Relaxed structures from a DFT study of a neutral Si atom on In's site in H-covered InP(001)-2×2

They can include metastable forms and reference structures, such as a clean host or a free molecule. Learned potentials proposed many of the starting structures, and made any amorphous part.

A slab (H16In55P64Si), relaxed in r2SCAN+rVV10 with the first 28 atoms held:
136
Lattice="11.7716 0 0 0 11.7716 0 0 0 35" pbc="T T F"
H 0.703 0.703 6
H 6.588 0.703 6
H 2.24 2.24 6
H 8.126 2.24 6
H 5.183 5.183 6
H 11.069 5.183 6
H 0.703 6.588 6
H 6.588 6.588 6
H 2.24 8.126 6
H 8.126 8.126 6
H 5.183 11.069 6
H 11.069 11.069 6
P 1.472 1.472 6.929
P 7.357 1.472 6.929
P 4.414 4.414 6.929
P 10.3 4.414 6.929
P 1.472 7.357 6.929
P 7.357 7.357 6.929
P 4.414 10.3 6.929
P 10.3 10.3 6.929
In 2.943 0 8.4
In 8.829 0 8.4
In 0 2.943 8.4
In 5.886 2.943 8.4
In 2.943 5.886 8.4
In 8.829 5.886 8.4
In 0 8.829 8.4
In 5.886 8.829 8.4
P 4.406 1.512 9.861
P 10.258 1.527 9.882
P 1.531 4.401 9.886
P 7.394 4.403 9.861
P 4.413 7.372 9.886
P 10.292 7.395 9.868
P 1.509 10.29 9.867
P 7.376 10.325 9.882
In 0.018 0.038 11.284
In 5.898 0.067 11.336
In 0.04 5.921 11.304
In 5.938 5.892 11.324
In 3.037 2.994 11.394
In 8.867 3.033 11.406
In 3.011 8.89 11.374
In 8.89 8.911 11.355
P 1.494 1.518 12.759
P 10.358 4.489 12.83
P 1.53 7.375 12.788
P 7.385 7.41 12.76
P 4.467 10.37 12.83
P 10.329 10.395 12.811
P 7.255 1.655 12.906
P 4.605 4.346 12.936
In 2.995 0.111 14.252
In 8.836 0.092 14.281
In 0.054 2.981 14.264
Si 5.932 2.996 14.254
In 3.014 5.911 14.287
In 8.817 5.933 14.252
In 0.043 8.881 14.262
In 5.941 8.869 14.264
P 4.565 1.697 15.576
P 7.236 4.359 15.574
P 10.35 1.521 15.725
P 1.521 4.456 15.722
P 4.463 7.41 15.725
P 10.289 7.426 15.707
P 7.411 10.341 15.72
P 1.506 10.405 15.703
In 5.938 0.106 17.104
In 8.817 2.993 17.112
In 0.02 5.956 17.139
In 2.967 8.91 17.147
In 0.041 0.055 17.24
In 3.018 3.031 17.212
In 5.9 5.91 17.206
In 8.87 8.891 17.247
P 7.382 1.542 18.599
P 10.29 4.481 18.551
P 1.497 7.427 18.582
P 4.449 10.411 18.55
P 1.532 1.545 18.676
P 4.45 4.481 18.731
P 7.381 7.395 18.677
P 10.334 10.368 18.721
In 3.023 0.041 20.126
In 8.825 0.115 20.138
In 11.749 3.047 20.086
In 8.899 5.918 20.126
In 2.929 6.011 20.134
In 0.068 8.847 20.136
In 5.869 8.94 20.087
In 5.953 2.962 20.15
P 4.511 1.468 21.614
P 10.258 1.629 21.591
P 7.461 4.415 21.586
P 1.403 4.561 21.56
P 10.397 7.351 21.602
P 4.367 7.524 21.586
P 1.579 10.301 21.574
P 7.299 10.443 21.566
In 0.035 0.069 22.861
In 2.946 3.031 22.86
In 5.915 5.963 22.859
In 8.84 8.911 22.862
In 5.927 0.053 23.259
In 8.848 3.029 23.259
In 0.037 5.942 23.256
In 2.958 8.919 23.256
P 4.43 4.497 24.249
P 1.493 1.547 24.26
P 7.38 7.434 24.261
P 10.322 10.377 24.252
P 7.381 1.547 24.807
P 10.324 4.491 24.814
P 1.493 7.434 24.805
P 4.437 10.376 24.814
In 9.108 0.007 25.993
In 2.898 0.333 25.998
In 0.091 2.762 25.997
In 5.651 3.092 25.985
In 3.219 5.896 25.993
In 8.782 6.218 25.998
In 5.977 8.649 25.997
In 11.538 8.975 25.991
P 2.245 3.742 27.154
P 6.624 5.243 27.151
P 8.132 9.626 27.155
P 0.741 11.129 27.153
P 10.951 0.917 27.522
P 3.809 2.183 27.517
P 5.063 6.805 27.521
P 9.694 8.066 27.519
H 1.911 4.078 28.488
H 6.955 4.9 28.484
H 7.799 9.964 28.489
H 1.074 10.79 28.486
